Relaxed structures: amorphous SiO2/HfO2 with an oxide layer of 75% Zr and 25% Bi

Each slab has the added oxide between SiO2 below and HfO2 above. Learned potentials melted, quenched and relaxed it. DFT then relaxed only its middle, for up to 12 steps.

A slab (Bi2Hf24O111Si24Zr6), relaxed in r2SCAN:
167
Lattice="10.5 0 0 0 10.5 0 0 0 29" pbc="T T F"
O 4.976 3.59 5.078
O 7.311 4.863 5.13
O 5.118 6.359 5.138
O 6.064 8.851 5.19
O 5.819 0.955 5.279
O 8.28 0.032 5.411
O 8.697 2.614 5.384
O 0.345 1.408 5.457
O 3.318 1.573 5.557
Si 5.746 4.946 5.595
Si 4.845 2.131 5.83
O 3.46 8.271 5.793
Si 6.719 10.214 5.815
Si 8.514 4.124 5.942
O 9.864 5.05 5.888
Si 5.002 7.804 5.868
Si 9.296 1.217 5.96
Si 1.825 1.175 6.134
O 1.703 10.051 6.14
O 1.164 7.209 6.345
Si 2.095 8.552 6.62
Si 0.31 5.913 6.919
O 5.679 4.941 7.227
O 5.481 2.404 7.34
O 1.847 2.175 7.422
O 7.958 3.794 7.439
O 5.318 7.782 7.468
O 6.62 9.999 7.452
O 9.252 0.925 7.59
O 1.253 4.799 7.652
Si 6.4 3.652 7.911
O 9.771 6.56 7.945
O 2.117 8.838 8.219
Si 1.799 3.466 8.401
Si 5.643 9.071 8.401
O 8.858 8.914 8.619
O 4.357 10.012 8.719
Si 9.076 0 8.872
O 3.095 3.941 9.245
Si 9.505 7.538 9.219
Si 2.899 9.716 9.346
O 6.462 3.36 9.499
O 0.774 2.844 9.55
O 10.425 0.266 9.715
O 6.174 8.445 9.745
O 7.888 0.481 9.838
O 2.387 0.703 9.766
O 0.398 7.656 10.017
Si 0.983 1.377 10.199
O 8.377 7.129 10.326
O 2.741 8.778 10.656
Si 3.44 4.021 10.859
Si 6.063 2.919 11.022
Si 7.082 7.913 10.95
O 4.453 2.765 11.132
O 4.32 5.35 11.219
Si 1.327 8.202 11.226
Si 7.693 0.337 11.441
O 6.634 1.537 11.68
O 2.151 3.922 11.79
O 7.328 9.285 11.805
O 0.815 1.509 11.85
O 6.553 4.173 11.928
O 6.341 6.875 11.899
O 0.535 9.403 11.947
Si 5.607 5.474 12.227
O 1.666 6.994 12.226
O 8.992 0.564 12.35
Si 0.044 0.247 12.675
Zr 0.849 3.451 13.295
O 5.256 5.468 13.783
Si 1.346 6.797 13.803
O 9.75 2.635 14.149
O 0.556 5.351 14.062
O 0.44 0.281 14.213
O 0.458 8.049 14.243
O 2.641 6.523 14.729
O 1.842 3 14.865
O 7.8 5.219 15.292
Zr 5.815 5.367 15.664
Zr 10.31 1.675 15.77
Bi 7.137 9.194 15.8
Zr 2.033 5.029 15.94
Zr 10.492 8.971 15.925
O 8.996 10.485 15.916
O 3.884 4.372 16.047
Bi 4.575 2.145 16.122
O 8.82 7.719 16.122
O 6.188 3.456 16.516
Zr 9.186 5.748 16.507
O 5.944 7.212 16.474
O 1.037 0.17 16.599
O 5.898 0.362 16.582
O 0.198 3.977 16.617
O 0.678 6.89 16.628
O 7.595 5.444 18.047
O 2.177 5.319 18.121
O 7.378 9.049 18.057
O 10.043 1.902 18.21
O 10.166 8.937 18.248
O 2.071 2.014 18.341
O 4.74 2.057 18.273
O 5.031 5.457 18.37
O 2.127 8.916 18.393
O 7.297 1.947 18.471
O 10.11 5.518 18.53
Hf 6.1 7.274 18.535
O 4.907 8.955 18.479
Hf 1.015 0.198 18.647
Hf 6.156 0.222 18.634
Hf 6.261 3.712 18.618
Hf 0.848 3.653 18.66
Hf 0.979 7.2 18.656
Hf 3.587 5.403 19.832
Hf 8.814 8.973 19.791
Hf 8.765 1.917 19.853
Hf 3.469 1.998 19.902
Hf 8.713 5.516 19.928
O 7.632 7.264 19.936
Hf 3.518 8.923 19.893
O 7.666 0.115 20.082
O 2.433 0.221 20.12
O 2.374 3.76 20.128
O 7.668 3.791 20.093
O 2.44 7.081 20.067
O 10.18 0.208 20.269
O 4.926 0.316 20.297
O 10.162 3.614 20.302
O 4.944 3.671 20.285
O 4.93 7.169 20.311
O 10.177 7.291 20.322
O 3.783 1.961 21.987
O 9.034 1.957 21.986
O 3.785 5.454 21.981
O 9.033 5.459 21.982
O 3.783 8.97 21.979
O 9.031 8.969 21.978
O 1.058 1.959 22.185
O 6.309 1.956 22.175
O 1.056 5.456 22.179
O 6.307 5.452 22.182
O 1.056 8.96 22.175
O 6.305 8.955 22.179
Hf 5.19 0.206 22.467
Hf 10.44 0.209 22.47
Hf 5.19 3.702 22.473
Hf 10.442 3.706 22.473
Hf 5.196 7.204 22.469
Hf 10.443 7.209 22.465
Hf 2.527 1.957 23.573
Hf 7.773 1.953 23.568
Hf 2.528 5.456 23.564
Hf 7.778 5.453 23.567
Hf 2.527 8.961 23.563
Hf 7.778 8.958 23.564
O 3.816 0.209 23.941
O 9.065 0.205 23.942
O 3.818 3.708 23.945
O 9.066 3.708 23.941
O 3.82 7.21 23.934
O 9.07 7.21 23.935
O 1.374 0.206 23.997
O 6.623 0.206 23.993
O 1.377 3.71 23.999
O 6.626 3.701 23.997
O 1.381 7.209 23.987
O 6.631 7.204 23.993

A slab (Bi2Hf24O111Si24Zr6), relaxed in r2SCAN:
167
Lattice="10.5 0 0 0 10.5 0 0 0 30" pbc="T T F"
O 4.485 0.013 5.1
O 4.401 7.62 5.163
O 4.502 2.638 5.646
O 2.312 8.982 5.74
Si 3.951 9.093 5.699
O 3.802 5.15 5.842
Si 5.057 1.201 6.097
O 6.688 1.162 6.262
Si 4.222 6.594 6.443
O 2.048 3.235 6.474
Si 3.596 3.694 6.491
O 0.42 6.954 6.877
Si 1.615 8.083 6.949
O 8.996 0.065 7.149
O 10.227 4.294 7.1
O 5.656 6.439 7.186
O 4.698 9.013 7.163
O 8.428 6.353 7.375
O 2.917 7.122 7.358
Si 7.608 0.792 7.578
O 4.47 0.941 7.614
Si 0.862 3.185 7.575
Si 9.959 5.845 7.616
O 0.477 1.61 7.758
O 0.916 9.347 7.75
Si 10.395 0.1 8.011
O 4.059 3.789 8.038
Si 6.963 6.134 8.078
Si 5.059 10.08 8.31
O 8.03 2.126 8.45
O 6.933 4.547 8.368
O 6.671 10.283 8.477
O 1.39 3.783 9.001
Si 7.097 3.216 9.211
O 10.206 5.784 9.221
O 5.766 2.294 9.295
Si 4.336 3.054 9.475
O 6.867 6.934 9.493
O 4.249 9.632 9.583
O 10.024 10.457 9.577
Si 0.85 4.942 10.023
O 3.336 1.968 10.124
O 1.991 6.015 10.432
O 0.793 8.372 10.648
O 8.566 8.596 10.565
O 7.37 3.693 10.749
O 4.74 4.098 10.653
Si 9.992 9.319 10.731
Si 7.25 7.697 10.88
Si 4.437 9.191 11.124
O 6.001 8.729 11.224
Si 1.887 7.373 11.32
O 0.242 4.299 11.364
O 3.371 8.02 11.418
O 1.504 0.934 11.57
Si 3.071 1.376 11.631
Si 5.975 3.855 11.728
Bi 7.463 0.945 11.804
O 4.066 0.069 11.916
O 7.642 6.72 12.086
O 9.905 10.145 12.13
O 9.683 2.2 12.453
O 6.127 2.425 12.541
Si 0.281 0.923 12.635
O 3.214 2.451 12.791
Si 10.122 3.804 12.769
O 5.813 5.039 12.751
O 1.345 7.039 12.797
O 8.887 4.736 13.257
O 7.51 10.32 13.415
Si 8.179 6.223 13.561
O 5.727 7.909 13.846
O 2.936 5.185 13.857
O 0.613 3.753 14.029
O 0.783 0.893 14.122
O 9.175 7.357 14.096
Si 1.99 6.473 14.171
Zr 4.996 6.078 14.345
Zr 2.815 3.208 14.608
O 3.255 7.403 14.626
O 7.181 5.816 14.835
Hf 6.531 9.353 14.885
O 4.712 3.845 15.098
O 6.002 0.907 15.249
Bi 6.68 2.914 15.262
O 0.842 6.264 15.292
O 3.046 1.367 15.515
O 1.434 8.751 15.689
Hf 9.938 8.055 15.877
Zr 1.29 0.22 15.983
Zr 10.328 4.527 16.092
O 7.721 8.353 16.147
O 4.97 9.408 16.182
O 9.806 10.103 16.183
O 1.587 3.508 16.35
O 5.159 6.649 16.32
Zr 3.429 8.112 16.549
Zr 4.596 0.897 16.781
O 8.755 3.423 16.803
O 9.201 6.225 16.802
Hf 7.095 6.554 16.971
O 5.961 2.503 17.224
O 2.829 9.998 17.42
O 0.732 1.144 17.768
O 2.828 6.839 17.862
O 10.169 8.322 17.98
O 3.459 2.514 18.145
O 0.192 4.635 18.103
Hf 1.477 2.967 18.384
O 6.582 4.953 18.36
Hf 9.654 10.264 18.37
O 4.997 0.337 18.669
O 7.737 7.163 18.786
O 7.77 10.447 18.806
Hf 5.227 3.377 18.914
Hf 8.556 3.544 18.925
Hf 9.816 6.565 18.984
O 5.162 8.074 19.108
Hf 3.125 10.254 19.453
O 10.098 2.47 19.692
Hf 3.004 6.795 19.818
O 6.992 2.771 19.949
O 4.432 5.106 19.89
Hf 6.268 9.755 19.91
O 8.905 5.088 20.03
O 1.091 6.212 19.98
Hf 6.181 6.57 20.117
O 2.293 8.621 20.145
O 10.35 10.068 20.129
O 1.958 3.604 20.258
O 2.13 0.938 20.625
O 4.612 2.513 20.686
O 9.733 7.511 21.004
O 7.019 8.274 21.008
O 4.499 10.181 20.994
Hf 0.733 2.33 21.443
O 4.318 7.234 21.435
Hf 3.493 3.989 21.666
Hf 0.424 5.906 21.918
O 6.88 5.958 21.922
Hf 0.307 9.284 21.874
O 7.012 0.258 22.04
Hf 6.208 2.305 21.956
O 2.467 5.629 22.185
Hf 3.371 0.538 22.42
O 0.06 3.962 22.466
Hf 8.233 7.581 22.501
O 0.019 0.794 22.563
O 2.618 2.466 22.592
O 5.252 4.09 22.694
O 2.085 9.593 22.724
O 8.04 2.669 22.758
O 0.999 7.504 22.971
Hf 3.09 7.662 22.975
O 9.175 9.26 23.119
O 5.087 1.28 23.244
O 9.296 6.003 23.207
Hf 8.809 0.919 23.678
Hf 5.894 5.803 23.717
O 4.207 9.394 23.675
Hf 6.126 9.845 23.657
O 6.692 7.873 23.828
Hf 8.933 4.045 23.892
O 4.14 6.534 24.219
O 7.279 4.804 24.691
O 7.366 0.226 24.848
O 9.531 2.39 24.797

A slab (Bi2Hf24O111Si24Zr6), relaxed in r2SCAN:
167
Lattice="10.5 0 0 0 10.5 0 0 0 29" pbc="T T F"
O 0.985 2.749 5.044
O 1.237 5.369 5.171
O 4.037 5.784 5.242
O 2.121 0.061 5.418
O 10.129 0.573 5.419
O 2.299 7.861 5.396
O 9.185 4.072 5.627
Si 0.334 4.105 5.741
O 6.572 4.59 5.73
Si 2.515 6.272 5.719
O 8.583 8.67 5.723
Si 1.067 1.28 5.753
O 7.373 2.01 5.806
O 6.233 7.219 5.79
Si 5.492 5.781 6.056
Si 7.741 3.559 6.258
Si 1.964 9.177 6.293
Si 9.562 9.841 6.331
O 6.373 9.893 6.263
Si 7.108 8.425 6.422
Si 7.122 0.737 6.821
O 0.416 9.106 6.843
O 8.574 0.166 7.348
O 1.441 1.63 7.322
O 0.587 4.054 7.342
O 2.531 6.176 7.336
O 5.068 5.57 7.616
O 2.905 9.26 7.619
O 7.752 3.458 7.913
O 3.155 3.699 7.887
O 7.347 8.009 7.982
O 6.284 1.317 8.078
Si 1.657 3.068 8.058
Si 3.575 5.255 8.171
Si 6.813 2.592 8.945
Si 2.705 9.063 9.222
O 9.56 6.958 9.342
Si 8.188 7.875 9.313
O 1.433 2.929 9.645
O 1.191 8.642 9.56
O 5.439 3.152 9.657
O 3.55 5.527 9.77
O 9.01 9.195 9.869
O 3.668 7.977 9.958
O 3.133 10.422 9.968
O 7.819 2.255 10.154
Si 10.302 8.192 10.189
O 7.065 7.343 10.311
Si 3.781 6.679 10.906
Si 4.878 2.82 11.164
Si 1.819 3.304 11.157
O 3.432 3.538 11.408
Si 3.731 10.415 11.487
O 4.476 1.334 11.56
O 1.112 4.682 11.624
Si 7.57 2.141 11.75
O 5.203 6.575 11.746
O 5.051 9.472 11.741
O 10.342 7.894 11.764
Si 6.766 7.096 11.852
O 7.303 0.57 12.031
O 1.086 2.204 12.103
O 6.227 3.064 12.096
O 2.695 6.599 12.142
O 8.906 2.652 12.498
O 2.572 10.068 12.527
O 7.837 6.187 12.619
O 7.147 8.507 12.706
Si 6.312 9.952 12.655
Si 1.709 5.504 12.886
Si 10.358 2.282 13.158
Zr 9.33 7.416 13.413
O 0.378 6.007 13.741
O 10.209 0.857 13.926
O 2.567 4.626 13.952
O 5.869 10.46 14.09
Zr 1.655 10.158 14.324
O 0.039 3.244 14.477
Bi 4.651 5.612 14.461
O 10.471 8.759 14.484
O 2.427 1.472 14.653
O 2.794 8.813 15.24
O 4.72 3.632 15.36
O 8.923 6.842 15.425
O 6.568 5.509 15.452
O 7.361 1.836 15.608
Hf 2.807 3.041 15.639
Hf 10.305 5.16 15.642
Zr 9.351 1.661 15.766
O 6.098 8.282 15.791
Zr 6.515 10.358 15.982
O 8.56 10.057 16.13
O 8.832 3.928 16.193
O 3.792 6.28 16.266
O 0.692 0.018 16.375
Zr 6.696 3.7 16.386
O 1.498 4.378 16.484
Hf 10.119 8.698 16.487
Zr 4.103 8.356 16.631
O 0.641 6.787 16.763
O 4.555 10.365 16.75
Hf 7.207 6.846 16.918
O 2.724 2.075 17.461
O 9.628 1.802 17.731
Hf 2.237 5.87 17.792
O 5.601 2.743 17.862
O 6.953 5.074 17.92
O 8.828 7.776 17.88
O 6.608 0.419 18.034
O 5.846 7.693 18.152
O 2.838 7.811 18.195
Hf 1.045 1.032 18.283
Hf 4.448 0.998 18.498
O 10.139 9.968 18.809
O 3.727 4.723 18.911
O 2.512 10.4 18.886
Hf 8.281 0.749 19.015
O 1.215 5.028 19.246
Bi 5.814 4.018 19.613
O 4.692 9.874 19.716
Hf 9.406 8.269 19.811
O 1.129 2.174 19.99
Hf 6.099 8.435 19.956
Hf 2.776 8.735 19.999
Hf 2.401 3.768 20.137
O 7.853 9.593 20.057
O 7.706 2.071 20.234
O 4.142 2.314 20.153
O 7.765 7.128 20.309
O 0.882 7.85 20.261
O 4.301 7.421 20.392
O 2.547 0.307 21.915
O 6.056 0.311 21.913
O 9.557 0.31 21.909
O 2.545 5.559 21.917
O 6.054 5.564 21.913
O 9.552 5.563 21.919
O 2.55 2.831 22.115
O 6.053 2.835 22.105
O 9.551 2.838 22.107
O 2.56 8.084 22.112
O 6.059 8.087 22.103
O 9.562 8.085 22.111
Hf 0.799 1.717 22.398
Hf 4.303 1.72 22.4
Hf 7.804 1.719 22.394
Hf 0.809 6.968 22.405
Hf 4.309 6.971 22.398
Hf 7.809 6.97 22.399
Hf 2.551 4.303 23.5
Hf 6.054 4.304 23.494
Hf 9.551 4.303 23.5
Hf 2.56 9.553 23.5
Hf 6.062 9.553 23.495
Hf 9.562 9.556 23.496
O 0.803 0.342 23.87
O 4.305 0.344 23.868
O 7.813 0.344 23.864
O 0.797 3.151 23.927
O 4.305 3.155 23.925
O 7.801 3.154 23.923
O 0.803 5.592 23.877
O 4.301 5.594 23.866
O 7.8 5.596 23.872
O 0.814 8.4 23.932
O 4.315 8.403 23.927
O 7.808 8.403 23.925

A slab (Bi2Hf24O111Si24Zr6), relaxed in r2SCAN:
167
Lattice="10.5 0 0 0 10.5 0 0 0 29" pbc="T T F"
O 5.09 1.649 5.088
O 2.459 2.173 5.103
O 3.092 10.142 5.07
O 7.808 2.2 5.352
O 2.63 7.328 5.377
Si 3.602 1.123 5.573
O 6.095 4.151 5.614
O 10.441 2.784 5.667
O 9.418 0.23 5.831
Si 6.279 2.517 5.804
O 2.141 4.635 5.761
O 0.182 6.115 5.823
Si 3.26 8.761 5.92
Si 1.507 3.139 6
Si 9.194 1.832 6.129
O 4.846 8.746 6.144
Si 1.749 6.162 6.153
O 8.343 5.433 6.26
O 9.32 8.074 6.387
Si 6.777 5.261 6.604
O 6.265 6.781 6.56
O 7.219 9.412 6.682
Si 9.443 6.507 6.759
Si 8.832 9.543 6.783
Si 6.088 8.315 7.05
O 3.617 1.126 7.204
O 6.202 2.205 7.403
O 2.619 8.9 7.398
O 1.699 2.822 7.595
O 8.988 1.961 7.754
O 1.749 6.509 7.76
O 6.53 4.688 8.104
Si 3.077 2.262 8.231
O 4.138 3.494 8.331
O 9.324 9.931 8.282
O 9.465 6.393 8.39
Si 5.746 3.326 8.481
Si 2.61 7.685 8.472
O 5.972 8.357 8.682
O 3.969 6.852 8.786
Si 9.205 0.899 8.956
O 2.843 1.439 9.549
O 0.028 1.44 9.724
O 1.928 8.433 9.722
Si 5.079 7.608 9.799
Si 9.705 5.681 9.877
O 5.94 2.922 10.018
O 10.314 4.136 9.987
O 8.035 0.902 10.076
O 8.308 5.656 10.68
O 0.235 6.601 10.736
Si 0.033 2.707 10.754
O 5.98 6.754 10.81
O 4.257 8.674 10.754
Si 2.665 1.451 11.118
Si 2.675 8.912 11.068
O 1.48 2.495 11.526
Si 5.477 2.71 11.556
O 2.368 10.421 11.571
Si 8.131 1.284 11.662
O 4.118 1.79 11.74
Si 7.357 6.519 11.686
O 9.315 2.425 11.806
Si 1.178 6.596 12.039
O 8.121 7.923 12.008
O 2.189 5.334 12.113
O 6.735 1.904 12.18
O 2.061 7.967 12.217
O 5.119 4.05 12.33
O 8.429 10.483 12.537
O 7.071 5.724 13.064
Si 8.529 8.997 13.186
O 0.466 6.455 13.508
O 10.024 8.86 13.761
Zr 2.034 5.025 14.108
Zr 5.669 4.638 14.162
Bi 3.684 0.739 14.343
O 7.445 8.775 14.373
O 5.291 2.179 14.547
O 0.637 3.92 14.811
Bi 9.305 5.042 14.878
O 3.753 4.482 15.016
O 5.185 6.511 15.051
Hf 0.746 8.207 15.19
O 2.272 6.652 15.396
O 2.231 9.618 15.39
O 4.923 9.889 15.448
O 6.529 3.92 15.84
Zr 6.226 8.148 15.779
O 10.139 6.619 16.051
O 3.406 1.613 16.35
O 7.494 6.456 16.377
Zr 5.602 2.074 16.526
Hf 3.798 5.952 16.532
O 8.95 3.91 16.639
O 10.057 9.143 16.566
O 0.456 1.334 17.077
O 7.415 1.337 17.082
Zr 3.42 9.641 17.086
O 4.552 7.935 17.228
Hf 8.939 7.565 17.424
O 7.263 8.836 17.502
Hf 9.228 2.185 17.643
O 3.012 4.326 17.632
Hf 7.179 4.754 17.668
O 1.883 8.348 17.652
Hf 2.1 2.434 17.805
O 5.366 5.784 17.87
O 5.072 0.318 17.962
O 5.605 3.351 18.14
Hf 0.377 9.958 18.299
O 2.345 0.439 18.442
O 8.629 5.892 18.682
Hf 7.072 0.081 18.832
O 9.11 0.399 18.848
O 0.381 3.192 18.798
O 10.209 7.999 18.856
O 8.226 3.355 19.014
Zr 4.374 4.391 19.386
O 3.399 6.323 19.413
Hf 5.1 7.485 19.37
O 3.309 2.489 19.527
Hf 1.679 7.556 19.528
O 3.705 9.015 19.523
Hf 9.743 4.542 19.701
Hf 4.126 0.581 19.78
O 6.057 1.459 19.953
O 6.296 9.105 20.024
O 0.818 5.75 20.067
O 5.937 5.667 20.134
O 1.149 9.38 20.149
O 4.811 0.459 21.718
O 10.062 0.464 21.707
O 4.807 3.954 21.72
O 10.057 3.96 21.707
O 4.808 7.45 21.72
O 10.059 7.462 21.709
O 2.091 0.459 21.902
O 7.339 0.457 21.912
O 2.087 3.963 21.905
O 7.334 3.954 21.92
O 2.089 7.462 21.904
O 7.337 7.456 21.915
Hf 0.973 2.21 22.186
Hf 6.223 2.204 22.207
Hf 0.972 5.711 22.188
Hf 6.223 5.705 22.206
Hf 0.974 9.211 22.188
Hf 6.226 9.207 22.202
Hf 3.557 0.458 23.299
Hf 8.815 0.458 23.297
Hf 3.556 3.959 23.301
Hf 8.814 3.955 23.299
Hf 3.556 7.458 23.301
Hf 8.813 7.457 23.298
O 2.41 2.21 23.715
O 4.853 2.205 23.679
O 7.667 2.204 23.732
O 10.11 2.211 23.664
O 2.41 5.712 23.72
O 4.853 5.703 23.679
O 7.668 5.709 23.728
O 10.109 5.709 23.665
O 2.409 9.209 23.723
O 4.852 9.207 23.67
O 7.666 9.209 23.729
O 10.108 9.213 23.663

A slab (Bi2Hf24O111Si24Zr6), relaxed in r2SCAN:
167
Lattice="10.5 0 0 0 10.5 0 0 0 29" pbc="T T F"
O 4.387 8.602 5.022
O 2.157 7.042 5.162
O 7.006 9.18 5.187
O 1.742 9.541 5.24
O 4.971 0.527 5.432
O 9.665 8.575 5.449
Si 2.89 8.423 5.597
Si 5.517 9.542 5.739
O 10.315 5.756 5.841
O 5.868 2.868 5.876
O 2.182 4.626 5.901
O 7.888 6.806 5.945
O 10.125 0.453 5.969
O 8.047 4.34 6.046
Si 8.16 8.385 6.021
Si 1.388 6 6.139
Si 0.329 9.527 6.059
O 3.144 2.26 6.185
Si 4.702 1.822 6.343
O 0.4 2.81 6.36
Si 8.85 5.644 6.51
Si 1.938 3.24 6.664
Si 7.188 3.207 6.768
Si 9.874 1.693 6.941
O 8.286 2.009 6.924
O 3.113 8.473 7.214
O 5.635 9.435 7.352
O 8.072 8.752 7.615
O 0.643 9.047 7.597
O 1.496 6.551 7.671
O 4.987 1.571 7.936
O 8.966 5.626 8.134
Si 1.843 8.073 8.138
O 1.97 3.516 8.249
O 6.578 3.609 8.238
O 10.328 1.296 8.426
Si 6.776 9.222 8.479
Si 5.431 2.766 8.989
O 7.184 0.109 9.135
O 4.28 3.826 9.379
O 6.258 8.163 9.491
Si 2.776 3.273 9.622
Si 8.63 5.832 9.726
O 2.198 8.091 9.705
Si 10 0.904 9.989
O 2.956 1.729 10.043
O 8.984 7.396 10.027
O 7.014 5.758 10.143
O 10.085 9.802 10.195
O 6.03 2.149 10.355
Si 7.085 0.952 10.493
Si 6.027 6.987 10.53
O 8.608 1.525 10.609
O 4.414 6.819 10.563
O 9.467 4.775 10.655
O 1.968 4.099 10.776
Si 3.317 7.993 10.91
O 0.549 1.675 11.007
Si 9.593 8.487 11.04
O 3.832 9.514 11.155
Zr 0.324 3.618 11.626
O 6.538 10.495 11.649
Zr 2.66 0.596 11.679
O 0.208 7.661 11.831
O 6.403 7.662 11.963
O 8.565 9.035 12.165
O 2.675 7.526 12.345
Si 6.974 9.145 12.423
O 1.396 9.845 12.552
Si 1.299 8.264 12.875
O 2.923 1.778 13.229
O 0.917 3.435 13.543
O 6.406 9.236 13.896
Si 2.329 2.881 14.277
O 0.901 7.909 14.362
O 3.327 4.143 14.512
Bi 5.107 7.221 14.451
O 7.393 1.081 14.842
O 8.03 4.521 15.348
O 4.017 8.654 15.407
Hf 7.415 9.795 15.71
O 6.668 7.783 15.788
O 9.27 9.335 15.755
O 2.26 2.376 15.861
O 5.353 5.449 15.949
Zr 7.574 2.648 15.989
Bi 0.162 4.908 16.147
Hf 0.345 8.293 16.228
Zr 4.035 3.838 16.409
O 5.553 2.556 16.519
Zr 7.26 6.006 16.528
O 1.593 6.504 16.486
O 9.397 6.604 16.5
O 9.302 2.104 16.63
O 1.915 9.639 16.58
Si 3.464 9.168 16.8
O 4.084 0.043 17.406
O 7.11 10.481 17.586
Zr 1.995 1.042 17.882
O 3.438 4.985 17.961
O 3.548 8.05 18.021
O 7.816 4.99 18.132
O 0.189 10.48 18.134
O 3.706 2.442 18.273
O 0.34 5.147 18.29
O 7.594 7.601 18.293
Hf 5.552 1.351 18.396
O 0.588 2.439 18.386
O 7.341 2.426 18.354
O 0.37 7.816 18.378
Hf 9.22 1.371 18.511
Hf 2.136 6.449 18.538
Hf 9.202 6.45 18.855
O 2.271 10.305 19.537
Hf 7.252 8.98 19.713
O 5.553 10.247 19.668
Hf 3.817 3.867 19.842
Hf 7.283 3.927 19.848
O 5.573 4.875 19.816
Hf 0.335 9.268 19.81
O 8.904 10.239 19.808
Hf 0.479 3.781 19.925
Hf 3.929 9.008 19.906
O 2.122 5.12 20.088
O 5.558 2.394 20.222
O 9.213 2.49 20.235
O 9.124 5.04 20.253
O 2.166 7.792 20.256
O 5.571 7.839 20.325
O 9.18 7.824 20.343
O 2.134 2.589 20.401
O 0.365 3.676 21.96
O 3.866 3.677 21.961
O 7.367 3.674 21.96
O 0.373 8.927 21.956
O 3.872 8.922 21.956
O 7.367 8.926 21.959
O 3.869 1.149 22.147
O 7.371 6.396 22.148
O 7.364 1.148 22.151
O 0.366 1.151 22.154
O 0.363 6.4 22.154
O 3.866 6.397 22.157
Hf 2.117 2.266 22.44
Hf 5.615 2.268 22.442
Hf 9.115 2.266 22.442
Hf 2.116 7.513 22.439
Hf 5.619 7.514 22.441
Hf 9.116 7.516 22.439
Hf 0.362 4.928 23.545
Hf 3.863 4.928 23.547
Hf 7.367 4.93 23.544
Hf 0.368 10.178 23.54
Hf 3.869 10.178 23.538
Hf 7.365 10.18 23.542
O 2.114 3.632 23.916
O 5.613 3.636 23.917
O 9.114 3.636 23.915
O 2.121 8.883 23.911
O 5.62 8.885 23.913
O 9.12 8.889 23.907
O 2.12 0.824 23.963
O 5.614 0.829 23.97
O 9.114 0.829 23.969
O 2.11 6.075 23.969
O 5.619 6.077 23.968
O 9.112 6.08 23.974
